Relaxed structures from a DFT study of these cases:
- tetrakis(dimethylamido)hafnium adsorbed on a full inhibitor layer of trichloro(propyl)silane (bound by Si(nPr)Cl3 → SiC3H7Cl2* + Cl*; 2.0 per nm²) on bare Cu(111)
- the reaction Hf(NMe2)4 → C8H23HfN4* + H* (by C-H scission; Hf(NMe2)4 = tetrakis(dimethylamido)hafnium) at a full inhibitor layer of trichloro(propyl)silane (bound by Si(nPr)Cl3 → SiC3H7Cl2* + Cl*; 2.0 per nm²) on bare Cu(111)
- the reaction Hf(NMe2)4 → Hf(NMe2)3* + NMe2* (Hf(NMe2)4 = tetrakis(dimethylamido)hafnium) at a full inhibitor layer of trichloro(propyl)silane (bound by Si(nPr)Cl3 → SiC3H7Cl2* + Cl*; 2.0 per nm²) on bare Cu(111)
- the reaction [Cl]* + Hf(NMe2)4 → NMe2* + [Cl]Hf(NMe2)3 (Hf(NMe2)4 = tetrakis(dimethylamido)hafnium) at a full inhibitor layer of trichloro(propyl)silane (bound by Si(nPr)Cl3 → SiC3H7Cl2* + Cl*; 2.0 per nm²) on bare Cu(111)
- tetrakis(dimethylamido)hafnium adsorbed on a full inhibitor layer of trichloro(propyl)silane (bound by Si(nPr)Cl3 → SiC3H7Cl2* + Cl*; 2.0 per nm²), less one molecule per cell, on bare Cu(111)
- the reaction Hf(NMe2)4 → C8H23HfN4* + H* (by C-H scission; Hf(NMe2)4 = tetrakis(dimethylamido)hafnium) at a full inhibitor layer of trichloro(propyl)silane (bound by Si(nPr)Cl3 → SiC3H7Cl2* + Cl*; 2.0 per nm²), less one molecule per cell, on bare Cu(111)

They can include metastable forms and reference structures, such as a clean host or a free molecule. Learned potentials proposed many of the starting structures, and made any amorphous part.

A slab (C14Cl6Cu108H38HfN4Si2), relaxed in r2SCAN+rVV10 with the first 54 atoms held:
173
Lattice="13.0813 0 0 -6.5407 11.3288 0 0 0 27.5" pbc="T T F"
Cu 2.907 0 6
Cu 7.267 0 6
Cu 11.628 0 6
Cu 0.727 1.259 6
Cu 5.087 1.259 6
Cu 9.448 1.259 6
Cu -1.454 2.518 6
Cu 2.907 2.518 6
Cu 7.267 2.518 6
Cu 0.727 3.776 6
Cu 5.087 3.776 6
Cu 9.448 3.776 6
Cu -1.454 5.035 6
Cu 2.907 5.035 6
Cu 7.267 5.035 6
Cu -3.634 6.294 6
Cu 0.727 6.294 6
Cu 5.087 6.294 6
Cu -1.454 7.553 6
Cu 2.907 7.553 6
Cu 7.267 7.553 6
Cu -3.634 8.811 6
Cu 0.727 8.811 6
Cu 5.087 8.811 6
Cu -5.814 10.07 6
Cu -1.453 10.07 6
Cu 2.907 10.07 6
Cu 1.454 0 8.055
Cu 5.814 0 8.055
Cu 10.174 0 8.055
Cu -0.727 1.259 8.055
Cu 3.634 1.259 8.055
Cu 7.994 1.259 8.055
Cu 1.454 2.518 8.055
Cu 5.814 2.518 8.055
Cu 10.174 2.518 8.055
Cu -0.727 3.776 8.055
Cu 3.634 3.776 8.055
Cu 7.994 3.776 8.055
Cu -2.907 5.035 8.055
Cu 1.454 5.035 8.055
Cu 5.814 5.035 8.055
Cu -0.727 6.294 8.055
Cu 3.634 6.294 8.055
Cu 7.994 6.294 8.055
Cu -2.907 7.553 8.055
Cu 1.454 7.553 8.055
Cu 5.814 7.553 8.055
Cu -5.087 8.811 8.055
Cu -0.727 8.811 8.055
Cu 3.634 8.811 8.055
Cu -2.907 10.07 8.055
Cu 1.454 10.07 8.055
Cu 5.814 10.07 8.055
Cu 6.534 1.246 10.1
Cu 10.895 1.249 10.102
Cu 2.176 1.25 10.072
Cu -0.022 2.511 10.095
Cu 4.359 2.505 10.088
Cu 8.72 2.494 10.104
Cu -2.176 3.766 10.122
Cu 2.164 3.769 10.084
Cu 6.534 3.766 10.09
Cu -0.011 5.037 10.084
Cu 4.358 5.021 10.089
Cu 8.71 5.025 10.081
Cu -2.176 6.285 10.126
Cu 2.165 6.272 10.102
Cu 6.54 6.291 10.093
Cu -0.013 7.531 10.136
Cu 4.368 7.542 10.101
Cu 8.712 7.555 10.11
Cu -2.188 8.799 10.103
Cu 2.174 8.796 10.082
Cu 6.528 8.81 10.09
Cu -4.374 10.041 10.12
Cu -0.016 10.056 10.114
Cu 4.368 10.056 10.124
Cu -2.175 11.305 10.107
Cu 2.183 11.326 10.103
Cu 6.529 11.305 10.119
Cu 2.89 0.014 12.075
Cu 0.755 1.258 12.082
Cu 5.076 1.264 12.135
Cu 2.895 2.519 12.102
Cu 7.244 2.518 12.124
Cu 0.72 3.785 12.122
Cu 5.084 3.758 12.139
Cu 9.407 3.781 12.101
Cu 2.927 5.005 12.117
Cu 7.247 5.022 12.136
Cu 5.078 6.248 12.121
Cu 9.412 6.257 12.095
Cu 2.904 7.527 12.102
Cu 7.232 7.545 12.15
Cu 0.752 8.802 12.123
Cu 2.885 10.031 12.098
Cu 0.724 11.322 12.142
Cu 9.401 1.257 12.167
Cu -1.441 2.52 12.159
Cu -1.453 5.019 12.202
Cu 0.745 6.271 12.197
Cu -1.443 7.52 12.17
Cu -3.658 8.784 12.169
Cu 5.074 8.771 12.193
Cu -1.441 10.088 12.173
Cu 7.26 10.055 12.201
Cu 5.082 11.292 12.151
Cl 10.918 1.247 14.016
Cl -2.192 8.79 14.042
H 4.618 1.239 14.115
Si 0.161 4.523 14.235
Si 6.749 8.401 14.241
H 7.845 0.122 14.282
H 7.595 5.411 14.529
H 0.666 9.145 14.778
Cl -5.646 10.349 14.845
Cl -1.8 4.999 14.935
Cl 1.28 6.192 14.948
Cl 4.723 8.481 14.932
H 3.077 1.279 15.002
H 0.205 2.221 15.029
H 5.222 3.474 15.004
C 4.143 1.031 15.118
H 1.784 2.977 15.06
C 0.736 3.125 15.347
H -2.324 11.272 15.258
C 8.009 0.244 15.389
H 8.666 7.465 15.423
H 6.147 5.704 15.472
C 7.235 5.833 15.481
C 7.585 7.317 15.532
H 7.868 1.313 15.602
H 2.525 11.327 15.558
H 3.709 3.562 15.916
C 0.791 9.346 15.861
C 4.742 3.187 15.961
H 1.811 9.026 16.121
N 0.58 10.741 16.146
N 4.797 1.763 16.157
H 0.075 8.721 16.397
H 7.644 3.976 16.537
H 7.297 7.747 16.501
C 7.846 5.046 16.634
H 8.929 5.18 16.667
H 5.26 3.706 16.769
C 0.617 3.316 16.857
H -0.437 3.435 17.126
H -3.688 10.686 17.093
H 1.121 4.24 17.156
Hf 5.843 0.461 17.336
H 0.717 1.201 17.334
H 2.281 2.017 17.385
C 1.217 2.132 17.612
H 7.439 5.378 17.594
H -3.425 9.059 17.736
H 8.915 1.274 18.005
C -3.321 10.132 17.958
N -1.947 10.479 18.253
N 6.94 1.537 18.658
H 1.116 2.259 18.692
C 8.36 1.762 18.809
H 8.602 2.834 18.785
H -3.988 10.359 18.804
H -1.469 8.673 19.25
C -1.444 9.761 19.409
H 5.095 1.983 19.575
H -0.404 10.038 19.618
C 6.168 2.178 19.706
H 6.304 3.269 19.701
H 8.734 1.365 19.765
H -2.031 9.975 20.315
H 6.445 1.812 20.706

A slab (C14Cl6Cu108H38HfN4Si2), relaxed in r2SCAN+rVV10 with the first 54 atoms held:
173
Lattice="13.0813 0 0 -6.5407 11.3288 0 0 0 27.5" pbc="T T F"
Cu 2.907 0 6
Cu 7.267 0 6
Cu 11.628 0 6
Cu 0.727 1.259 6
Cu 5.087 1.259 6
Cu 9.448 1.259 6
Cu -1.454 2.518 6
Cu 2.907 2.518 6
Cu 7.267 2.518 6
Cu 0.727 3.776 6
Cu 5.087 3.776 6
Cu 9.448 3.776 6
Cu -1.454 5.035 6
Cu 2.907 5.035 6
Cu 7.267 5.035 6
Cu -3.634 6.294 6
Cu 0.727 6.294 6
Cu 5.087 6.294 6
Cu -1.454 7.553 6
Cu 2.907 7.553 6
Cu 7.267 7.553 6
Cu -3.634 8.811 6
Cu 0.727 8.811 6
Cu 5.087 8.811 6
Cu -5.814 10.07 6
Cu -1.453 10.07 6
Cu 2.907 10.07 6
Cu 1.454 0 8.055
Cu 5.814 0 8.055
Cu 10.174 0 8.055
Cu -0.727 1.259 8.055
Cu 3.634 1.259 8.055
Cu 7.994 1.259 8.055
Cu 1.454 2.518 8.055
Cu 5.814 2.518 8.055
Cu 10.174 2.518 8.055
Cu -0.727 3.776 8.055
Cu 3.634 3.776 8.055
Cu 7.994 3.776 8.055
Cu -2.907 5.035 8.055
Cu 1.454 5.035 8.055
Cu 5.814 5.035 8.055
Cu -0.727 6.294 8.055
Cu 3.634 6.294 8.055
Cu 7.994 6.294 8.055
Cu -2.907 7.553 8.055
Cu 1.454 7.553 8.055
Cu 5.814 7.553 8.055
Cu -5.087 8.811 8.055
Cu -0.727 8.811 8.055
Cu 3.634 8.811 8.055
Cu -2.907 10.07 8.055
Cu 1.454 10.07 8.055
Cu 5.814 10.07 8.055
Cu 8.726 0 10.115
Cu 2.18 1.234 10.107
Cu 6.533 1.246 10.093
Cu 10.89 1.256 10.105
Cu -0.025 2.506 10.096
Cu 4.35 2.504 10.088
Cu 8.716 2.505 10.116
Cu 2.173 3.768 10.086
Cu 6.532 3.762 10.087
Cu 10.895 3.76 10.122
Cu -0.011 5.016 10.082
Cu 4.343 5.025 10.126
Cu 8.715 5.008 10.114
Cu -2.19 6.276 10.093
Cu 2.172 6.261 10.109
Cu 6.533 6.291 10.094
Cu -0.005 7.536 10.091
Cu 4.362 7.531 10.097
Cu 8.717 7.551 10.107
Cu -2.197 8.805 10.104
Cu 2.171 8.799 10.085
Cu 6.537 8.803 10.082
Cu -4.373 10.049 10.13
Cu -0.021 10.048 10.115
Cu 4.347 10.052 10.094
Cu -2.19 11.308 10.107
Cu 6.537 11.307 10.1
Cu 0.722 1.237 12.105
Cu 5.082 1.271 12.117
Cu 2.903 2.502 12.109
Cu 7.222 2.51 12.133
Cu 0.721 3.753 12.107
Cu 5.077 3.765 12.122
Cu -1.453 5.041 12.136
Cu 7.247 5.023 12.114
Cu 0.721 6.276 12.121
Cu 9.442 6.267 12.12
Cu -1.446 7.515 12.097
Cu 2.894 7.532 12.103
Cu 7.256 7.543 12.133
Cu 0.734 8.772 12.137
Cu 5.06 8.783 12.111
Cu 2.891 10.035 12.135
Cu 0.715 11.315 12.114
Cu 5.074 11.293 12.09
Cu 2.881 0.018 12.164
Cu 9.413 1.209 12.175
Cu -1.421 2.491 12.174
Cu 9.416 3.791 12.178
Cu 2.903 5.018 12.21
Cu 5.081 6.272 12.165
Cu -3.649 8.749 12.177
Cu -1.398 10.053 12.168
Cu 7.222 10.053 12.174
Cl 10.181 2.478 14.046
Cl -2.852 10.04 14.008
H 2.579 10.309 14.122
H 6.865 2.636 14.255
Si 0.841 3.954 14.331
Si 6.967 8.028 14.318
H 4.512 1.672 14.441
H 0.9 8.445 14.403
H 9.357 5.904 14.568
Cl 2.67 4.924 14.891
Cl 6.691 10.059 14.94
H 1.624 1.775 15.017
Cl 5.147 7.125 14.981
H 7.791 5.324 15.093
H -0.119 1.892 15.163
Cl -0.607 5.25 15.173
C 2.64 10.345 15.25
C 0.816 2.415 15.402
C 6.835 2.612 15.383
C 8.638 5.95 15.401
H 9.413 0.059 15.495
C 4.676 1.659 15.548
C 1.107 8.544 15.5
H 3.5 9.717 15.522
C 8.189 7.396 15.599
H -4.03 8.07 15.619
H 7.874 2.574 15.72
H 6.397 3.579 15.678
H 1.943 7.863 15.708
N 1.413 9.902 15.844
N 6.068 1.504 15.865
H 4.273 2.614 15.917
H 4.077 0.84 15.951
H 0.222 8.179 16.024
H -1.675 9.489 16.338
H 9.645 4.349 16.471
H 7.671 7.508 16.56
C 9.275 5.361 16.653
C 0.955 2.607 16.911
H -2.962 5.97 16.984
Hf 0.412 11.307 16.961
H 1.88 3.152 17.127
H 1.777 0.639 17.308
H 0.135 3.234 17.275
C -1.953 9.592 17.394
H -2.991 9.959 17.413
H 0.028 0.729 17.483
H 8.548 5.324 17.468
C 0.959 1.276 17.655
H -1.947 8.583 17.833
H 3.492 11.123 17.84
H 10.308 1.543 17.965
N 8.29 0.929 18.136
N -1.045 10.486 18.084
C 9.704 0.704 18.346
H 8.359 3.008 18.534
H 6.752 2.278 18.636
H 1.074 1.422 18.731
C 7.814 2.104 18.843
H 9.936 0.593 19.414
C -1.387 10.656 19.478
H -2.401 11.064 19.594
H 7.93 2 19.931
H 5.853 0.01 19.963
H -1.354 9.7 20.02

A slab (C6Cl6Cu108H14Si2), relaxed in r2SCAN+rVV10 with the first 54 atoms held:
136
Lattice="13.0813 0 0 -6.5407 11.3288 0 0 0 25" pbc="T T F"
Cu 2.907 0 6
Cu 7.267 0 6
Cu 11.628 0 6
Cu 0.727 1.259 6
Cu 5.087 1.259 6
Cu 9.448 1.259 6
Cu -1.454 2.518 6
Cu 2.907 2.518 6
Cu 7.267 2.518 6
Cu 0.727 3.776 6
Cu 5.087 3.776 6
Cu 9.448 3.776 6
Cu -1.454 5.035 6
Cu 2.907 5.035 6
Cu 7.267 5.035 6
Cu -3.634 6.294 6
Cu 0.727 6.294 6
Cu 5.087 6.294 6
Cu -1.454 7.553 6
Cu 2.907 7.553 6
Cu 7.267 7.553 6
Cu -3.634 8.811 6
Cu 0.727 8.811 6
Cu 5.087 8.811 6
Cu -5.814 10.07 6
Cu -1.453 10.07 6
Cu 2.907 10.07 6
Cu 1.454 0 8.056
Cu 5.814 0 8.056
Cu 10.174 0 8.056
Cu -0.727 1.259 8.056
Cu 3.634 1.259 8.056
Cu 7.994 1.259 8.056
Cu 1.454 2.518 8.056
Cu 5.814 2.518 8.056
Cu 10.174 2.518 8.056
Cu -0.727 3.776 8.056
Cu 3.634 3.776 8.056
Cu 7.994 3.776 8.056
Cu -2.907 5.035 8.056
Cu 1.454 5.035 8.056
Cu 5.814 5.035 8.056
Cu -0.727 6.294 8.056
Cu 3.634 6.294 8.056
Cu 7.994 6.294 8.056
Cu -2.907 7.553 8.056
Cu 1.454 7.553 8.056
Cu 5.814 7.553 8.056
Cu -5.087 8.811 8.056
Cu -0.727 8.811 8.056
Cu 3.634 8.811 8.056
Cu -2.907 10.07 8.056
Cu 1.454 10.07 8.056
Cu 5.814 10.07 8.056
Cu 8.728 0.003 10.109
Cu 2.183 1.236 10.111
Cu 6.537 1.241 10.085
Cu 10.891 1.258 10.106
Cu -0.026 2.506 10.096
Cu 4.351 2.505 10.09
Cu 8.722 2.504 10.111
Cu 2.174 3.766 10.082
Cu 6.533 3.765 10.086
Cu 10.897 3.767 10.13
Cu -0.014 5.02 10.086
Cu 4.344 5.02 10.122
Cu 8.714 5.009 10.115
Cu -2.187 6.276 10.099
Cu 2.175 6.262 10.107
Cu 6.536 6.292 10.09
Cu -0.006 7.536 10.09
Cu 4.361 7.533 10.097
Cu 8.716 7.558 10.113
Cu -2.199 8.808 10.105
Cu 2.173 8.796 10.078
Cu 6.535 8.811 10.088
Cu 4.353 10.049 10.095
Cu -4.376 10.055 10.14
Cu -0.024 10.052 10.108
Cu -2.189 11.308 10.106
Cu 6.536 11.308 10.104
Cu 0.724 1.243 12.102
Cu 5.098 1.271 12.109
Cu 2.912 2.507 12.116
Cu 7.228 2.507 12.109
Cu 0.728 3.753 12.092
Cu 5.082 3.759 12.137
Cu 7.24 5.023 12.12
Cu 0.726 6.285 12.121
Cu 5.079 6.26 12.141
Cu 9.434 6.277 12.116
Cu -1.444 7.525 12.096
Cu 2.887 7.538 12.111
Cu 7.244 7.547 12.135
Cu 0.737 8.783 12.119
Cu 5.054 8.779 12.127
Cu 2.89 10.034 12.118
Cu 0.724 11.311 12.116
Cu 5.066 11.292 12.096
Cu 2.892 0.027 12.178
Cu 9.408 1.196 12.184
Cu -1.427 2.492 12.18
Cu 9.41 3.797 12.18
Cu -1.452 5.048 12.163
Cu 2.903 5.018 12.203
Cu -3.644 8.759 12.193
Cu -1.393 10.055 12.172
Cu 7.223 10.059 12.196
Cl 10.112 2.488 14.025
Cl -2.816 10.091 14.015
Si 0.779 4.055 14.309
Si 6.803 8.173 14.274
H 8.741 5.721 14.52
Cl 6.797 10.245 14.828
Cl 2.566 5.036 14.921
Cl 4.861 7.586 14.911
Cl -0.746 5.368 14.99
H 1.519 1.906 15.108
H -0.233 2.006 15.104
H 7.221 5.39 15.328
C 0.675 2.544 15.406
C 8.174 5.921 15.444
H -4.197 7.97 15.529
C 7.936 7.424 15.569
H 9.146 4.29 16.494
H 7.47 7.661 16.534
C 8.94 5.353 16.632
H -3.186 5.867 16.761
C 0.682 2.776 16.916
H 1.581 3.331 17.199
H -0.17 3.404 17.191
H 1.482 0.829 17.44
H -0.278 0.901 17.432
H 8.366 5.473 17.555
C 0.625 1.46 17.684
H 0.627 1.631 18.762

A slab (C6Cl6Cu108H14Si2), relaxed in r2SCAN+rVV10 with the first 54 atoms held:
136
Lattice="13.0813 0 0 -6.5407 11.3288 0 0 0 25" pbc="T T F"
Cu 2.907 0 6
Cu 7.267 0 6
Cu 11.628 0 6
Cu 0.727 1.259 6
Cu 5.087 1.259 6
Cu 9.448 1.259 6
Cu -1.454 2.518 6
Cu 2.907 2.518 6
Cu 7.267 2.518 6
Cu 0.727 3.776 6
Cu 5.087 3.776 6
Cu 9.448 3.776 6
Cu -1.454 5.035 6
Cu 2.907 5.035 6
Cu 7.267 5.035 6
Cu -3.634 6.294 6
Cu 0.727 6.294 6
Cu 5.087 6.294 6
Cu -1.454 7.553 6
Cu 2.907 7.553 6
Cu 7.267 7.553 6
Cu -3.634 8.811 6
Cu 0.727 8.811 6
Cu 5.087 8.811 6
Cu -5.814 10.07 6
Cu -1.453 10.07 6
Cu 2.907 10.07 6
Cu 1.454 0 8.056
Cu 5.814 0 8.056
Cu 10.174 0 8.056
Cu -0.727 1.259 8.056
Cu 3.634 1.259 8.056
Cu 7.994 1.259 8.056
Cu 1.454 2.518 8.056
Cu 5.814 2.518 8.056
Cu 10.174 2.518 8.056
Cu -0.727 3.776 8.056
Cu 3.634 3.776 8.056
Cu 7.994 3.776 8.056
Cu -2.907 5.035 8.056
Cu 1.454 5.035 8.056
Cu 5.814 5.035 8.056
Cu -0.727 6.294 8.056
Cu 3.634 6.294 8.056
Cu 7.994 6.294 8.056
Cu -2.907 7.553 8.056
Cu 1.454 7.553 8.056
Cu 5.814 7.553 8.056
Cu -5.087 8.811 8.056
Cu -0.727 8.811 8.056
Cu 3.634 8.811 8.056
Cu -2.907 10.07 8.056
Cu 1.454 10.07 8.056
Cu 5.814 10.07 8.056
Cu 2.176 1.249 10.08
Cu 6.533 1.249 10.085
Cu 10.894 1.247 10.105
Cu -0.021 2.513 10.105
Cu 4.353 2.506 10.087
Cu 8.72 2.491 10.106
Cu 2.165 3.761 10.088
Cu 6.536 3.765 10.086
Cu 10.907 3.762 10.124
Cu -0.012 5.036 10.088
Cu 4.358 5.02 10.084
Cu 8.714 5.025 10.078
Cu -2.176 6.284 10.122
Cu 2.164 6.272 10.098
Cu 6.542 6.289 10.087
Cu -0.012 7.528 10.13
Cu 4.371 7.544 10.099
Cu 8.714 7.558 10.109
Cu -2.186 8.803 10.104
Cu 2.177 8.796 10.077
Cu 6.529 8.813 10.093
Cu -4.37 10.048 10.127
Cu -0.021 10.056 10.101
Cu 4.368 10.056 10.127
Cu -2.176 11.305 10.109
Cu 2.183 11.327 10.101
Cu 6.529 11.306 10.121
Cu 2.907 0.025 12.102
Cu 0.757 1.262 12.088
Cu 5.082 1.267 12.128
Cu 2.909 2.515 12.129
Cu 7.24 2.511 12.125
Cu 0.721 3.787 12.132
Cu 5.086 3.754 12.124
Cu 9.405 3.775 12.098
Cu 2.929 5.007 12.105
Cu 7.25 5.016 12.123
Cu 5.08 6.247 12.113
Cu 9.407 6.258 12.093
Cu 2.905 7.53 12.093
Cu 7.231 7.542 12.14
Cu 0.747 8.811 12.098
Cu 2.876 10.04 12.099
Cu 0.712 11.328 12.118
Cu 9.392 1.249 12.183
Cu -1.442 2.511 12.173
Cu -1.466 5.017 12.195
Cu 0.746 6.273 12.198
Cu -1.447 7.519 12.159
Cu -3.653 8.782 12.172
Cu 5.072 8.771 12.198
Cu -1.439 10.102 12.187
Cu 7.27 10.061 12.201
Cu 5.086 11.293 12.154
Cl 10.895 1.208 14.02
Cl -2.14 8.788 14.024
Si 0.232 4.64 14.222
Si 6.695 8.37 14.226
H 2.606 2.68 14.38
H 7.613 5.381 14.445
H 5.146 5.708 14.762
Cl 1.12 6.494 14.838
Cl 4.665 8.649 14.85
Cl -5.576 10.272 14.817
Cl -1.78 4.931 14.874
H 0.324 2.498 15.382
C 2.402 3.129 15.369
H 2.973 4.065 15.392
C 7.224 5.736 15.415
C 0.909 3.42 15.482
H 5.686 4.216 15.525
C 7.459 7.241 15.527
H 8.533 7.46 15.479
C 5.773 5.304 15.565
H 7.838 5.232 16.169
H 3.967 1.96 16.306
H 2.361 1.233 16.416
C 2.907 2.179 16.445
H 0.673 3.846 16.466
H 5.35 5.65 16.512
H 7.1 7.62 16.493
H 2.777 2.611 17.44

A slab (C14Cl6Cu108H38HfN4Si2), relaxed in r2SCAN+rVV10 with the first 54 atoms held:
173
Lattice="13.0813 0 0 -6.5407 11.3288 0 0 0 27.5" pbc="T T F"
Cu 2.907 0 6
Cu 7.267 0 6
Cu 11.628 0 6
Cu 0.727 1.259 6
Cu 5.087 1.259 6
Cu 9.448 1.259 6
Cu -1.454 2.518 6
Cu 2.907 2.518 6
Cu 7.267 2.518 6
Cu 0.727 3.776 6
Cu 5.087 3.776 6
Cu 9.448 3.776 6
Cu -1.454 5.035 6
Cu 2.907 5.035 6
Cu 7.267 5.035 6
Cu -3.634 6.294 6
Cu 0.727 6.294 6
Cu 5.087 6.294 6
Cu -1.454 7.553 6
Cu 2.907 7.553 6
Cu 7.267 7.553 6
Cu -3.634 8.811 6
Cu 0.727 8.811 6
Cu 5.087 8.811 6
Cu -5.814 10.07 6
Cu -1.453 10.07 6
Cu 2.907 10.07 6
Cu 1.454 0 8.055
Cu 5.814 0 8.055
Cu 10.174 0 8.055
Cu -0.727 1.259 8.055
Cu 3.634 1.259 8.055
Cu 7.994 1.259 8.055
Cu 1.454 2.518 8.055
Cu 5.814 2.518 8.055
Cu 10.174 2.518 8.055
Cu -0.727 3.776 8.055
Cu 3.634 3.776 8.055
Cu 7.994 3.776 8.055
Cu -2.907 5.035 8.055
Cu 1.454 5.035 8.055
Cu 5.814 5.035 8.055
Cu -0.727 6.294 8.055
Cu 3.634 6.294 8.055
Cu 7.994 6.294 8.055
Cu -2.907 7.553 8.055
Cu 1.454 7.553 8.055
Cu 5.814 7.553 8.055
Cu -5.087 8.811 8.055
Cu -0.727 8.811 8.055
Cu 3.634 8.811 8.055
Cu -2.907 10.07 8.055
Cu 1.454 10.07 8.055
Cu 5.814 10.07 8.055
Cu 10.882 1.249 10.123
Cu 2.176 1.251 10.082
Cu 6.528 1.25 10.07
Cu -0.02 2.513 10.11
Cu 4.35 2.513 10.082
Cu 8.72 2.495 10.091
Cu -2.17 3.762 10.122
Cu 2.158 3.766 10.104
Cu 6.54 3.751 10.102
Cu -0.008 5.029 10.095
Cu 4.356 5.027 10.082
Cu 8.71 5.029 10.073
Cu -2.176 6.282 10.129
Cu 2.167 6.271 10.103
Cu 6.54 6.298 10.092
Cu -0.015 7.528 10.123
Cu 4.37 7.545 10.106
Cu 8.714 7.557 10.112
Cu -2.185 8.799 10.104
Cu 2.175 8.793 10.074
Cu 6.53 8.81 10.091
Cu -4.366 10.049 10.124
Cu -0.014 10.067 10.116
Cu 4.372 10.058 10.121
Cu -2.179 11.303 10.102
Cu 2.184 11.323 10.089
Cu 6.53 11.311 10.12
Cu 2.901 0.024 12.102
Cu 0.753 1.259 12.094
Cu 5.053 1.274 12.102
Cu 2.899 2.521 12.137
Cu 5.081 3.762 12.123
Cu 9.416 3.793 12.076
Cu 2.928 5.006 12.126
Cu 7.246 5.026 12.117
Cu 5.081 6.251 12.126
Cu 9.412 6.263 12.101
Cu 2.906 7.524 12.107
Cu 0.752 8.802 12.099
Cu 2.89 10.019 12.083
Cu 0.711 11.317 12.141
Cu 9.398 1.245 12.211
Cu 7.243 2.514 12.157
Cu 11.627 2.51 12.179
Cu 0.716 3.779 12.172
Cu -1.457 5.019 12.2
Cu 0.745 6.278 12.181
Cu -1.442 7.524 12.168
Cu 7.244 7.545 12.164
Cu -3.643 8.788 12.172
Cu 5.077 8.772 12.197
Cu -1.444 10.106 12.173
Cu 7.268 10.053 12.185
Cu 5.083 11.293 12.154
H 7.896 1.233 13.09
Cl 10.945 1.179 14.094
Cl -2.088 8.832 14.068
Si 6.879 8.489 14.234
Si 0.151 4.499 14.276
H 7.214 3.421 14.465
H 7.714 5.523 14.636
H 2.083 2.024 14.755
H 5.244 2.524 14.826
H 0.83 9.445 14.77
Cl -1.847 5.041 14.921
Cl 4.852 8.67 14.921
Cl -5.473 10.426 14.856
Cl 1.242 6.204 14.983
C 7.693 2.706 15.134
H 5.32 5.814 15.147
H 8.778 2.73 15.226
H 2.142 10.535 15.244
H 5.25 0.823 15.343
H -4.295 7.64 15.427
H -0.214 2.446 15.532
C 5.553 1.838 15.621
C 0.534 3.24 15.625
H 2.693 3.418 15.63
C 7.446 5.952 15.615
C 7.716 7.453 15.574
C 1.536 9.674 15.582
C 1.93 2.63 15.659
H 2.225 8.829 15.687
N 7.002 1.868 15.819
C 6.008 5.59 15.967
H 5.909 4.528 16.201
H 8.134 5.497 16.34
H 7.436 7.921 16.527
H 11.657 0.291 16.633
H 5.051 2.11 16.552
H 0.327 3.771 16.564
H -0.702 8.558 16.597
H 5.667 6.152 16.841
N 0.843 9.971 16.831
H 3.039 1.18 16.862
C 2.115 1.761 16.901
H 1.293 1.048 16.996
H 10.726 2.633 16.952
Hf 7.854 0.506 17.336
C 0.058 8.862 17.327
H 4.179 10.265 17.269
N 9.817 0.807 17.534
H 0.693 7.989 17.52
C 4.458 11.303 17.451
C 10.129 2.208 17.769
H 2.131 2.374 17.806
H 9.208 2.81 17.845
H 5.193 0.157 18.147
H -0.438 9.138 18.259
H 11.572 0.02 18.387
H 10.68 2.351 18.709
N 6.901 1.041 19.022
C 5.493 0.68 19.064
H 4.848 1.565 19.163
H 5.271 0.009 19.904
C 7.338 1.692 20.237
H 8.398 1.94 20.176
H 6.777 2.619 20.419
H 7.192 1.044 21.112
